Relaxed structures from a DFT study of Ti(OiPr)4 adsorbed on hydroxylated monoclinic ZrO2(-111), with 4.5 bridging OH per nm²

They can include metastable forms and reference structures, such as a clean host or a free molecule. Learned potentials proposed many of the starting structures, and made any amorphous part.

A slab (C12H44O108TiZr48), relaxed in r2SCAN+rVV10 with the first 60 atoms held:
213
Lattice="14.6517 0 0 -6.0015 12.1076 0 0 0 34" pbc="T T F"
H 1.131 1.659 5
H 8.457 1.659 5
H -1.87 7.713 5
H 5.456 7.713 5
H 4.787 4.628 5.131
H 12.113 4.628 5.131
H 1.786 10.682 5.131
H 9.112 10.682 5.131
O 1.123 2.537 5.399
O 8.449 2.537 5.399
O -1.877 8.591 5.399
O 5.449 8.591 5.399
O -1.787 4.908 5.664
O 5.539 4.908 5.664
O -4.788 10.962 5.664
O 2.538 10.962 5.664
O 6.414 1.026 6.315
O 13.74 1.026 6.315
O 3.413 7.08 6.315
O 10.739 7.08 6.315
O 4.381 2.537 6.561
O 11.707 2.537 6.561
Zr -0.782 3.188 6.647
Zr 6.544 3.188 6.647
O 0.921 4.54 6.63
O 8.247 4.54 6.63
O 1.38 8.591 6.561
O 8.706 8.591 6.561
Zr -3.783 9.241 6.647
Zr 3.543 9.241 6.647
O -2.079 10.593 6.63
O 5.247 10.593 6.63
Zr 4.558 0.379 7.045
Zr 11.884 0.379 7.045
Zr 1.557 6.433 7.045
Zr 8.883 6.433 7.045
Zr 2.424 2.998 7.1
Zr 9.75 2.998 7.1
Zr -0.577 9.052 7.1
Zr 6.749 9.052 7.1
O 2.529 0.853 7.176
O 9.855 0.853 7.176
O -0.472 6.906 7.176
O 6.854 6.906 7.176
Zr 0.635 0.092 7.404
Zr 7.96 0.092 7.404
Zr -2.366 6.146 7.404
Zr 4.96 6.146 7.404
O 3.163 4.921 7.742
O 10.489 4.921 7.742
O 0.162 10.975 7.742
O 7.488 10.975 7.742
O 0.56 2.258 8.026
O 7.886 2.258 8.026
O -2.441 8.312 8.026
O 4.885 8.312 8.026
O -1.381 4.368 8.24
O 5.945 4.368 8.24
O -4.381 10.422 8.24
O 2.944 10.422 8.24
O 4.805 0.681 8.982
O 12.135 0.693 8.996
O 1.785 6.723 8.984
O 9.125 6.734 8.983
O 2.862 2.848 9.314
O 10.197 2.833 9.321
O -0.148 8.873 9.316
O 7.185 8.902 9.322
O 0.37 0.154 9.546
O 7.704 0.153 9.547
O -2.628 6.195 9.548
O 4.693 6.204 9.539
Zr 2.824 4.993 9.836
Zr 10.155 4.986 9.843
Zr -0.181 11.043 9.841
Zr 7.139 11.075 9.882
O 0.891 4.31 10.049
O 8.23 4.313 10.014
O -2.099 10.354 10.019
O 5.215 10.365 10.01
Zr 0.952 2.154 10.167
Zr 8.279 2.163 10.162
Zr -2.07 8.205 10.169
Zr 5.264 8.217 10.155
Zr -1.104 4.737 10.285
Zr 6.239 4.767 10.252
Zr -4.091 10.823 10.255
Zr 3.228 10.813 10.257
O -1.039 2.617 10.446
O 6.284 2.623 10.413
O -4.05 8.679 10.402
O 3.266 8.667 10.402
Zr 4.359 1.933 10.574
Zr 11.699 1.903 10.62
Zr 1.34 7.984 10.577
Zr 8.674 7.996 10.569
O 2.498 0.719 10.861
O 9.828 0.719 10.898
O -0.535 6.732 10.925
O 6.81 6.774 10.877
O 4.318 4.088 11.102
O 11.618 4.073 11.121
O 1.285 10.132 11.09
O 8.64 10.145 11.108
O 5.386 0.193 11.432
O 2.396 6.264 11.412
O 9.738 6.28 11.427
O 12.714 0.195 11.491
O 1.252 2.549 12.182
O 8.556 2.539 12.182
O -1.796 8.58 12.202
O 5.564 8.619 12.177
O 6.626 4.665 12.391
O -3.727 10.723 12.392
O 3.544 10.682 12.367
O -0.801 4.613 12.547
O 4.029 2.001 12.669
O 1 8.066 12.673
O 8.33 8.069 12.674
O 11.426 2.002 12.764
Zr 2.231 0.765 13.018
Zr 9.51 0.754 13.006
Zr -0.816 6.817 13.047
Zr 6.546 6.834 13.018
O 4.669 6.078 13.245
O 0.312 0.041 13.286
O 7.64 0.02 13.281
Zr 4.787 3.914 13.312
Zr 2.644 6.57 13.336
Zr 1.733 9.972 13.316
Zr 9.07 9.999 13.318
Zr 5.61 0.486 13.373
Zr 11.988 3.916 13.388
Zr 9.911 6.567 13.369
O -2.688 6.049 13.484
Zr 12.949 0.488 13.553
O 9.996 4.418 13.677
Zr 4.929 9.78 13.748
O 6.263 2.38 13.796
Zr 0.817 3.772 13.8
Zr 7.953 3.75 13.772
O 2.832 4.427 13.79
O 3.254 8.443 13.789
O -4.085 8.46 13.793
Zr -2.392 9.796 13.789
O -0.217 10.438 13.852
O 7.115 10.444 13.856
O 0.787 5.914 14.022
O 5.025 11.874 13.985
O 8.067 5.944 14.148
O -2.233 11.927 14.102
O -0.982 2.489 14.186
O 1.83 2.039 14.656
O 9.035 2.054 14.75
O -1.332 8.113 14.778
O 5.954 8.084 14.757
O 6.061 4.389 15.025
O -4.297 10.446 15.037
O 2.994 10.421 15.032
H 9.864 2.368 15.141
H -0.553 8.489 15.204
H 6.719 8.381 15.262
H 1.332 1.701 15.439
H 6.055 5.276 15.403
H 2.946 11.296 15.431
O 11.901 3.578 15.496
H -4.334 11.308 15.468
O 12.797 0.7 15.768
O 0.096 4.061 15.926
H 0.097 6.094 16.021
H 6.109 10.911 15.967
H 11.3 4.047 16.08
H 2.472 5.097 16.121
Ti -1.108 2.462 16.248
H 10.265 0.442 16.334
H 2.96 0.628 16.534
C 6.25 11.785 16.614
C 0.377 5.266 16.672
O 0.445 1.531 16.814
C 1.864 5.386 16.98
C 10.903 0.107 17.15
H 2.104 6.418 17.249
H 8.179 11.077 17.275
H 1.997 2.717 17.417
C 2.554 0.654 17.547
C 1.527 1.767 17.705
H -1.511 5.344 17.71
H 4.412 11.386 17.666
C 7.223 11.378 17.705
H 11.024 0.932 17.847
H 2.147 4.747 17.82
H -3.903 11.794 17.776
O 12.82 2.729 17.882
H 10.775 4.581 17.922
C -0.445 5.386 17.933
H 10.146 2.916 17.987
H 3.389 0.81 18.234
H 6.803 10.535 18.261
H 13.401 0.094 18.395
H -0.233 6.353 18.396
C 10.688 3.684 18.542
H -0.194 4.603 18.649
C 12.061 3.185 18.978
C 1.05 1.863 19.145
H 0.278 2.622 19.255
H 10.093 3.957 19.416
H 12.604 4.036 19.409
H 0.641 0.905 19.474
H 11.358 1.271 19.761
H 1.888 2.12 19.797
C 11.972 2.119 20.064
H 12.967 1.751 20.316
H 11.529 2.554 20.962

A slab (C12H44O108TiZr48), relaxed in r2SCAN+rVV10 with the first 60 atoms held:
213
Lattice="14.6517 0 0 -6.0015 12.1076 0 0 0 34" pbc="T T F"
H 1.131 1.659 5
H 8.457 1.659 5
H -1.87 7.713 5
H 5.456 7.713 5
H 4.787 4.628 5.131
H 12.113 4.628 5.131
H 1.786 10.682 5.131
H 9.112 10.682 5.131
O 1.123 2.537 5.399
O 8.449 2.537 5.399
O -1.877 8.591 5.399
O 5.449 8.591 5.399
O -1.787 4.908 5.664
O 5.539 4.908 5.664
O -4.788 10.962 5.664
O 2.538 10.962 5.664
O 6.414 1.026 6.315
O 13.74 1.026 6.315
O 3.413 7.08 6.315
O 10.739 7.08 6.315
O 4.381 2.537 6.561
O 11.707 2.537 6.561
Zr -0.782 3.188 6.647
Zr 6.544 3.188 6.647
O 0.921 4.54 6.63
O 8.247 4.54 6.63
O 1.38 8.591 6.561
O 8.706 8.591 6.561
Zr -3.783 9.241 6.647
Zr 3.543 9.241 6.647
O -2.079 10.593 6.63
O 5.247 10.593 6.63
Zr 4.558 0.379 7.045
Zr 11.884 0.379 7.045
Zr 1.557 6.433 7.045
Zr 8.883 6.433 7.045
Zr 2.424 2.998 7.1
Zr 9.75 2.998 7.1
Zr -0.577 9.052 7.1
Zr 6.749 9.052 7.1
O 2.529 0.853 7.176
O 9.855 0.853 7.176
O -0.472 6.906 7.176
O 6.854 6.906 7.176
Zr 0.635 0.092 7.404
Zr 7.96 0.092 7.404
Zr -2.366 6.146 7.404
Zr 4.96 6.146 7.404
O 3.163 4.921 7.742
O 10.489 4.921 7.742
O 0.162 10.975 7.742
O 7.488 10.975 7.742
O 0.56 2.258 8.026
O 7.886 2.258 8.026
O -2.441 8.312 8.026
O 4.885 8.312 8.026
O -1.381 4.368 8.24
O 5.945 4.368 8.24
O -4.381 10.422 8.24
O 2.944 10.422 8.24
O 4.783 0.668 8.986
O 12.124 0.679 8.984
O 1.803 6.736 8.98
O 9.132 6.744 8.998
O 2.85 2.817 9.314
O 10.185 2.849 9.323
O -0.141 8.904 9.314
O 7.197 8.886 9.323
O 0.374 0.141 9.547
O 7.693 0.151 9.539
O -2.631 6.207 9.545
O 4.703 6.207 9.547
Zr 2.819 4.989 9.841
Zr -0.179 11.05 9.838
Zr 7.156 11.038 9.842
Zr 10.139 5.021 9.882
O 0.902 4.301 10.02
O 8.215 4.311 10.019
O 5.231 10.367 10.018
O -2.109 10.362 10.058
Zr 0.932 2.15 10.168
Zr 8.264 2.162 10.153
Zr -2.05 8.205 10.166
Zr 5.277 8.217 10.16
Zr -1.09 4.769 10.255
Zr 6.223 4.756 10.26
Zr -4.105 10.791 10.286
Zr 3.238 10.822 10.252
O -1.049 2.626 10.402
O 6.265 2.61 10.399
O -4.041 8.672 10.445
O 3.284 8.681 10.409
Zr 4.338 1.931 10.58
Zr 11.676 1.942 10.569
Zr 1.358 7.991 10.57
Zr 8.699 7.957 10.625
O 2.465 0.674 10.931
O 9.81 0.721 10.876
O -0.503 6.772 10.861
O 6.825 6.77 10.9
O 4.279 4.075 11.089
O 11.642 4.091 11.113
O 1.316 10.146 11.101
O 8.619 10.13 11.124
O 5.39 0.21 11.418
O 12.753 0.229 11.426
O 2.386 6.257 11.424
O 9.73 6.253 11.492
O 1.212 2.522 12.194
O 8.558 2.561 12.176
O -1.757 8.589 12.186
O 5.545 8.587 12.183
O 6.518 4.617 12.368
O -0.724 4.668 12.394
O 3.623 10.721 12.393
O -3.809 10.673 12.556
O 3.999 2.01 12.676
O 11.328 2.01 12.671
O 1.028 8.063 12.662
O 8.422 8.055 12.759
Zr 9.544 0.779 13.02
Zr -0.771 6.821 13.021
Zr 6.495 6.806 13.004
Zr 2.194 0.768 13.057
O 7.665 0.032 13.243
Zr 5.633 0.524 13.345
Zr 4.72 3.918 13.338
Zr 12.078 3.934 13.32
O -2.681 6.082 13.313
O 4.627 6.072 13.305
Zr 1.782 9.976 13.314
Zr 12.908 0.503 13.368
Zr 2.599 6.549 13.366
Zr 8.988 9.958 13.398
Zr 9.95 6.526 13.553
O -5.682 12.092 13.567
Zr 7.925 3.719 13.741
O 6.994 10.462 13.671
O -1.091 2.392 13.807
O 6.247 2.394 13.811
Zr 0.632 3.761 13.774
O 2.747 4.382 13.774
O 3.259 8.441 13.797
Zr -2.176 9.828 13.795
Zr 4.948 9.8 13.775
O -0.174 10.497 13.796
O 10.118 4.379 13.864
O 8.028 5.818 13.932
O -2.225 11.979 14.047
O 0.765 5.896 14.114
O 5.068 11.994 14.148
O -3.985 8.514 14.186
O -1.137 8.106 14.654
O 8.954 2.029 14.757
O 1.595 2.075 14.782
O 6.041 8.103 14.753
O -1.269 4.382 15.04
O 6.011 4.397 15.036
O 3.058 10.45 15.024
H 6.88 8.412 15.126
H 0.922 1.543 15.222
H 9.715 2.35 15.252
H -1.281 5.264 15.428
H 5.967 5.279 15.424
H 3.054 11.336 15.405
H -1.54 7.823 15.507
O 8.902 9.576 15.496
O 9.739 6.704 15.812
H 8.476 5.131 15.867
O -2.849 10.037 15.861
H 8.326 10.081 16.074
H -1.287 11.326 16.118
Ti -4.063 8.454 16.226
H 2.599 0.481 16.309
H 10.831 4.393 16.472
C 9.096 5.678 16.581
H -0.059 6.584 16.586
C -2.102 10.921 16.727
O -2.535 7.55 16.824
H 7.422 6.914 17.136
C 10.067 4.685 17.194
C -2.974 12.078 17.169
H -2.247 5.618 17.393
H 9.511 3.792 17.493
H -0.789 9.427 17.546
C 8.146 6.249 17.61
C -0.413 6.668 17.616
H 3.627 0.696 17.723
C -1.935 6.619 17.71
H 7.229 9.153 17.653
O 9.914 8.928 17.85
H -3.773 11.731 17.825
C -1.477 10.192 17.896
H 9.12 10.805 17.946
H -0.016 7.593 18.036
H 10.548 5.086 18.085
H 7.6 5.434 18.09
H 0.007 5.832 18.181
H 8.688 6.807 18.373
H -2.24 9.719 18.513
C 9.1 9.866 18.52
H -0.921 10.908 18.506
C 7.648 9.414 18.626
C -2.408 6.848 19.137
H 7.049 10.22 19.053
H 11.156 6.907 19.185
H 7.556 8.541 19.272
H -2.003 7.782 19.531
H -2.069 6.031 19.778
H -3.942 10.494 19.826
C -4.965 10.126 19.899
H 9.09 10.865 20.437
H 9.695 9.198 20.475

A slab (C12H44O108TiZr48), relaxed in r2SCAN+rVV10 with the first 60 atoms held:
213
Lattice="14.6517 0 0 -6.0015 12.1076 0 0 0 34" pbc="T T F"
H 1.131 1.659 5
H 8.457 1.659 5
H -1.87 7.713 5
H 5.456 7.713 5
H 4.787 4.628 5.131
H 12.113 4.628 5.131
H 1.786 10.682 5.131
H 9.112 10.682 5.131
O 1.123 2.537 5.399
O 8.449 2.537 5.399
O -1.877 8.591 5.399
O 5.449 8.591 5.399
O -1.787 4.908 5.664
O 5.539 4.908 5.664
O -4.788 10.962 5.664
O 2.538 10.962 5.664
O 6.414 1.026 6.315
O 13.74 1.026 6.315
O 3.413 7.08 6.315
O 10.739 7.08 6.315
O 4.381 2.537 6.561
O 11.707 2.537 6.561
Zr -0.782 3.188 6.647
Zr 6.544 3.188 6.647
O 0.921 4.54 6.63
O 8.247 4.54 6.63
O 1.38 8.591 6.561
O 8.706 8.591 6.561
Zr -3.783 9.241 6.647
Zr 3.543 9.241 6.647
O -2.079 10.593 6.63
O 5.247 10.593 6.63
Zr 4.558 0.379 7.045
Zr 11.884 0.379 7.045
Zr 1.557 6.433 7.045
Zr 8.883 6.433 7.045
Zr 2.424 2.998 7.1
Zr 9.75 2.998 7.1
Zr -0.577 9.052 7.1
Zr 6.749 9.052 7.1
O 2.529 0.853 7.176
O 9.855 0.853 7.176
O -0.472 6.906 7.176
O 6.854 6.906 7.176
Zr 0.635 0.092 7.404
Zr 7.96 0.092 7.404
Zr -2.366 6.146 7.404
Zr 4.96 6.146 7.404
O 3.163 4.921 7.742
O 10.489 4.921 7.742
O 0.162 10.975 7.742
O 7.488 10.975 7.742
O 0.56 2.258 8.026
O 7.886 2.258 8.026
O -2.441 8.312 8.026
O 4.885 8.312 8.026
O -1.381 4.368 8.24
O 5.945 4.368 8.24
O -4.381 10.422 8.24
O 2.944 10.422 8.24
O 4.783 0.667 8.986
O 12.124 0.679 8.986
O 1.802 6.735 8.983
O 9.133 6.747 8.994
O 2.851 2.818 9.316
O 10.185 2.846 9.321
O -0.137 8.902 9.316
O 7.194 8.889 9.321
O 0.374 0.141 9.547
O 7.694 0.15 9.539
O -2.631 6.207 9.546
O 4.701 6.207 9.546
Zr 2.818 4.989 9.84
Zr -0.177 11.046 9.836
Zr 7.155 11.041 9.846
Zr 10.139 5.02 9.88
O 0.901 4.298 10.023
O 8.215 4.312 10.012
O 5.228 10.369 10.019
O -2.107 10.363 10.059
Zr 0.931 2.149 10.17
Zr 8.266 2.163 10.151
Zr -2.049 8.205 10.166
Zr 5.276 8.218 10.158
Zr -1.093 4.765 10.257
Zr 6.226 4.759 10.256
Zr -4.106 10.791 10.287
Zr 3.237 10.821 10.255
O -1.05 2.622 10.4
O 6.266 2.614 10.399
O -4.04 8.673 10.44
O 3.281 8.68 10.412
Zr 4.34 1.933 10.578
Zr 11.675 1.94 10.572
Zr 1.357 7.988 10.577
Zr 8.699 7.963 10.617
O 2.467 0.674 10.932
O 9.808 0.72 10.882
O -0.503 6.768 10.861
O 6.824 6.773 10.895
O 4.283 4.079 11.09
O 11.638 4.087 11.11
O 1.313 10.147 11.113
O 8.621 10.132 11.121
O 5.408 0.214 11.414
O 12.746 0.226 11.434
O 2.384 6.247 11.43
O 9.719 6.257 11.481
O 1.2 2.518 12.203
O 8.566 2.561 12.17
O -1.759 8.587 12.182
O 5.551 8.598 12.176
O 6.538 4.621 12.365
O -0.737 4.662 12.393
O 3.604 10.73 12.4
O -3.8 10.661 12.559
O 4.005 2.014 12.672
O 11.328 2.009 12.677
O 1.024 8.056 12.668
O 8.422 8.063 12.752
Zr 9.551 0.791 13.025
Zr -0.777 6.816 13.017
Zr 6.5 6.817 13
Zr 2.183 0.76 13.056
O 7.674 0.025 13.338
Zr 5.632 0.518 13.339
Zr 4.734 3.919 13.326
Zr 12.06 3.935 13.33
O -2.687 6.078 13.309
O 4.636 6.074 13.281
Zr 1.787 9.967 13.324
Zr 12.915 0.505 13.379
Zr 2.604 6.537 13.37
Zr 8.992 9.955 13.412
Zr 9.942 6.535 13.538
O -5.683 12.091 13.516
Zr 7.942 3.746 13.729
O 7.004 10.464 13.687
O -1.086 2.401 13.795
O 6.249 2.383 13.828
Zr 0.604 3.742 13.785
O 2.783 4.387 13.848
O 10.086 4.383 13.797
O 3.259 8.431 13.782
Zr -2.18 9.825 13.795
Zr 4.954 9.802 13.772
O -0.181 10.493 13.791
O 8.015 5.844 13.968
O 0.762 5.87 14.101
O -2.223 11.988 14.051
O 5.066 11.981 14.138
O -3.979 8.493 14.178
O -1.142 8.109 14.643
O 6.039 8.116 14.747
O 1.661 2.077 14.77
O 8.92 2.062 14.765
O -1.293 4.387 15.044
O 6.006 4.386 15.034
O 3.101 10.404 15.047
H 6.875 8.445 15.111
H 8.24 1.559 15.227
H 2.436 2.427 15.222
H -1.324 5.268 15.431
H 5.969 5.269 15.418
H 3.153 11.285 15.431
H -1.547 7.832 15.5
O 8.892 9.527 15.509
O 9.78 6.688 15.781
O -2.94 10.065 15.838
H 8.89 4.869 15.876
H 8.354 10.041 16.116
Ti -4.058 8.429 16.24
H -1.888 11.765 16.21
H 1.72 0.219 16.255
H 7.248 6.702 16.431
H 0.036 6.614 16.468
C 9.141 5.679 16.568
O -2.48 7.58 16.811
C -2.566 11.108 16.759
H 10.952 4.65 17.102
C -3.798 11.906 17.137
C 7.852 6.189 17.18
C -0.242 6.934 17.474
C 10.076 5.074 17.593
H 7.274 5.35 17.576
H -2.017 5.751 17.582
H 0.08 7.97 17.597
H -0.96 9.974 17.637
C -1.738 6.801 17.738
H -4.511 11.267 17.657
H 2.474 0.624 17.802
H 7.266 9.087 17.808
O 9.919 8.733 17.887
H 8.054 6.878 17.997
C -1.83 10.548 17.958
H 9.559 4.269 18.12
H 0.307 6.316 18.188
H 8 10.668 18.191
H 10.392 5.818 18.324
H -2.48 9.899 18.542
C 7.79 9.664 18.572
H -1.491 11.368 18.595
C 9.079 8.971 18.992
C -2.063 7.171 19.178
H -3.138 7.234 19.336
H 8.822 7.987 19.413
H -1.62 8.133 19.44
H 7.123 9.771 19.43
H -4.589 10.757 19.736
H -1.655 6.413 19.851
C 9.814 9.751 20.074
H -3.915 9.243 20.357
H 9.18 9.831 20.959

A slab (C12H44O108TiZr48), relaxed in r2SCAN+rVV10 with the first 60 atoms held:
213
Lattice="14.6517 0 0 -6.0015 12.1076 0 0 0 34" pbc="T T F"
H 1.131 1.659 5
H 8.457 1.659 5
H -1.87 7.713 5
H 5.456 7.713 5
H 4.787 4.628 5.131
H 12.113 4.628 5.131
H 1.786 10.682 5.131
H 9.112 10.682 5.131
O 1.123 2.537 5.399
O 8.449 2.537 5.399
O -1.877 8.591 5.399
O 5.449 8.591 5.399
O -1.787 4.908 5.664
O 5.539 4.908 5.664
O -4.788 10.962 5.664
O 2.538 10.962 5.664
O 6.414 1.026 6.315
O 13.74 1.026 6.315
O 3.413 7.08 6.315
O 10.739 7.08 6.315
O 4.381 2.537 6.561
O 11.707 2.537 6.561
Zr -0.782 3.188 6.647
Zr 6.544 3.188 6.647
O 0.921 4.54 6.63
O 8.247 4.54 6.63
O 1.38 8.591 6.561
O 8.706 8.591 6.561
Zr -3.783 9.241 6.647
Zr 3.543 9.241 6.647
O -2.079 10.593 6.63
O 5.247 10.593 6.63
Zr 4.558 0.379 7.045
Zr 11.884 0.379 7.045
Zr 1.557 6.433 7.045
Zr 8.883 6.433 7.045
Zr 2.424 2.998 7.1
Zr 9.75 2.998 7.1
Zr -0.577 9.052 7.1
Zr 6.749 9.052 7.1
O 2.529 0.853 7.176
O 9.855 0.853 7.176
O -0.472 6.906 7.176
O 6.854 6.906 7.176
Zr 0.635 0.092 7.404
Zr 7.96 0.092 7.404
Zr -2.366 6.146 7.404
Zr 4.96 6.146 7.404
O 3.163 4.921 7.742
O 10.489 4.921 7.742
O 0.162 10.975 7.742
O 7.488 10.975 7.742
O 0.56 2.258 8.026
O 7.886 2.258 8.026
O -2.441 8.312 8.026
O 4.885 8.312 8.026
O -1.381 4.368 8.24
O 5.945 4.368 8.24
O -4.381 10.422 8.24
O 2.944 10.422 8.24
O 4.807 0.681 8.981
O 12.135 0.694 8.998
O 1.789 6.725 8.987
O 9.124 6.734 8.984
O 10.199 2.834 9.324
O 2.864 2.85 9.312
O -0.148 8.872 9.315
O 7.184 8.903 9.323
O 0.367 0.151 9.545
O 7.703 0.151 9.548
O -2.626 6.197 9.547
O 4.692 6.206 9.54
Zr 2.822 4.995 9.841
Zr 10.159 4.985 9.846
Zr -0.182 11.042 9.841
Zr 7.136 11.077 9.883
O 0.892 4.311 10.042
O 8.231 4.313 10.014
O -2.1 10.351 10.02
O 5.214 10.365 10.012
Zr 0.952 2.151 10.156
Zr 8.28 2.162 10.159
Zr -2.069 8.204 10.171
Zr 5.264 8.217 10.156
Zr -1.103 4.74 10.284
Zr 6.241 4.769 10.25
Zr -4.094 10.816 10.252
Zr 3.226 10.811 10.258
O -1.036 2.618 10.445
O 6.284 2.625 10.409
O -4.052 8.676 10.403
O 3.266 8.662 10.406
Zr 4.361 1.936 10.57
Zr 11.701 1.91 10.625
Zr 1.338 7.982 10.58
Zr 8.672 7.995 10.573
O 2.503 0.709 10.846
O 9.829 0.716 10.893
O -0.534 6.736 10.927
O 6.808 6.776 10.879
O 4.318 4.091 11.101
O 11.631 4.076 11.12
O 1.281 10.128 11.092
O 8.635 10.144 11.116
O 5.383 0.193 11.43
O 2.375 6.254 11.431
O 9.737 6.28 11.426
O 12.719 0.199 11.497
O 1.26 2.539 12.157
O 8.547 2.534 12.175
O -1.794 8.582 12.204
O 5.568 8.622 12.18
O 6.621 4.667 12.39
O -3.735 10.719 12.391
O 3.539 10.677 12.365
O -0.772 4.628 12.552
O 4.026 2.004 12.664
O 1.002 8.063 12.683
O 8.328 8.067 12.68
O 11.412 2.005 12.767
Zr 2.232 0.755 12.99
Zr 9.508 0.751 12.996
Zr 6.546 6.832 13.023
Zr -0.807 6.823 13.056
O 0.314 0.037 13.307
O 7.635 0.02 13.271
Zr 4.788 3.922 13.308
O 4.662 6.088 13.25
Zr 1.732 9.978 13.322
Zr 9.066 9.995 13.328
Zr 5.606 0.491 13.371
Zr 12.011 3.906 13.417
Zr 2.627 6.578 13.359
Zr 9.92 6.557 13.368
O -2.678 6.047 13.465
Zr 12.941 0.492 13.554
O 10.01 4.389 13.652
O 6.259 2.385 13.789
Zr 7.958 3.748 13.765
Zr 0.835 3.782 13.762
O 2.821 4.44 13.766
O 3.251 8.448 13.804
O -4.087 8.456 13.798
Zr -2.391 9.799 13.787
Zr 4.93 9.777 13.751
O -0.22 10.445 13.852
O 7.118 10.445 13.899
O 5.023 11.87 13.966
O -1.009 2.475 14.146
O 0.765 5.944 14.123
O 8.079 5.93 14.139
O -2.24 11.93 14.097
O 1.829 2.046 14.612
O 9.017 2.039 14.738
O -1.336 8.131 14.776
O 5.958 8.081 14.76
O 6.063 4.392 15.019
O -4.282 10.442 15.048
O 3.002 10.441 15.033
H 9.829 2.347 15.162
H -0.556 8.483 15.219
H 6.723 8.399 15.252
H 1.296 1.708 15.359
H 6.058 5.275 15.408
H -4.302 11.323 15.437
H 2.965 11.321 15.424
O 12.053 3.849 15.579
H 10.765 5.435 15.637
O 12.667 0.804 15.784
O 0.24 3.965 15.866
H -0.035 4.873 16.029
H 5.762 11.107 15.997
H -1.73 6.319 16.248
Ti -1.039 2.459 16.259
C 11.356 4.844 16.35
H 10.099 0.689 16.528
C 6.066 11.935 16.648
H 2.44 1.028 16.701
O 0.458 1.494 16.801
H 9.648 3.586 16.802
C -2.316 5.797 17.007
H 7.93 10.968 17.097
C 10.818 0.391 17.292
H 2.217 3.421 17.306
C 10.363 4.23 17.32
C 1.714 1.332 17.47
H -2.856 6.562 17.569
C 7.071 11.375 17.632
H -1.661 5.264 17.693
H 9.794 5.025 17.808
H 11.055 1.267 17.895
H 4.347 11.746 17.93
O 13.041 2.8 17.951
H -4.667 11.379 18.024
C 2.217 2.637 18.061
H 10.872 3.64 18.077
H 6.606 10.572 18.211
H 13.431 0.032 18.319
H 3.238 2.499 18.425
C 1.651 0.206 18.488
H 2.647 0.056 18.911
H 1.597 2.954 18.901
H -0.031 4.521 19.161
H 0.967 0.437 19.307
H -0.331 2.026 19.334
C -1.196 2.7 19.301
H 12.081 1.107 19.846
C -0.773 4.066 19.819
H -1.634 4.733 19.888
H 11.455 2.741 20.121
C 12.348 2.114 20.164
H -0.336 3.967 20.815
H 12.68 2.067 21.203
